Relaxed crystal structures

Y2Ge2O7 (P43212), relaxed in HSE06:
{"group": "P4_32_12", "cell": {"a": 6.81, "c": 12.402}, "sites": [["Y", "8b", 0.1245, 0.3535, 0.3846], ["Ge", "8b", 0.0987, 0.1517, 0.8693], ["O", "4a", 0.1931, 0.1931, 0], ["O", "8b", 0.032, 0.0777, 0.6272], ["O", "8b", 0.0628, 0.6626, 0.3213], ["O", "8b", 0.1421, 0.3153, 0.2046]]}

CaZrGe2O7 (C2), relaxed in HSE06:
{"group": "C2", "cell": {"a": 6.99, "b": 8.842, "c": 4.89, "beta": 101.84}, "sites": [["Ca", "2a", 0, 0, 0], ["Zr", "2a", 0, 0.6087, 0], ["Ge", "4c", 0.2192, 0.2849, 0.4172], ["O", "2b", 0, 0.2176, 0.5], ["O", "4c", 0.1103, 0.793, 0.2707], ["O", "4c", 0.1879, 0.4541, 0.2298], ["O", "4c", 0.233, 0.6389, 0.8001]]}

LaGaGe2O7 (P21/c), relaxed in HSE06:
{"group": "P2_1/c", "cell": {"a": 7.361, "b": 6.635, "c": 13.014, "beta": 117.64}, "sites": [["La", "4e", 0.2401, 0.1458, 0.4751], ["Ga", "4e", 0.2159, 0.1027, 0.7318], ["Ge", "4e", 0.2107, 0.6573, 0.4529], ["Ge", "4e", 0.2999, 0.5907, 0.7174], ["O", "4e", 0.008, 0.6672, 0.9168], ["O", "4e", 0.1591, 0.6857, 0.1864], ["O", "4e", 0.203, 0.049, 0.8685], ["O", "4e", 0.2246, 0.1077, 0.2772], ["O", "4e", 0.2499, 0.5079, 0.5746], ["O", "4e", 0.4066, 0.6793, 0.9788], ["O", "4e", 0.435, 0.125, 0.6982]]}

HoInGe2O7 (C2), relaxed in HSE06:
{"group": "C2", "cell": {"a": 6.823, "b": 8.949, "c": 4.92, "beta": 101.69}, "sites": [["Ho", "2b", 0, 0.9988, 0.5], ["In", "2b", 0, 0.6123, 0.5], ["Ge", "4c", 0.2284, 0.2968, 0.9097], ["O", "2a", 0, 0.2506, 0], ["O", "4c", 0.1015, 0.805, 0.7745], ["O", "4c", 0.2237, 0.4604, 0.715], ["O", "4c", 0.2464, 0.6396, 0.2936]]}
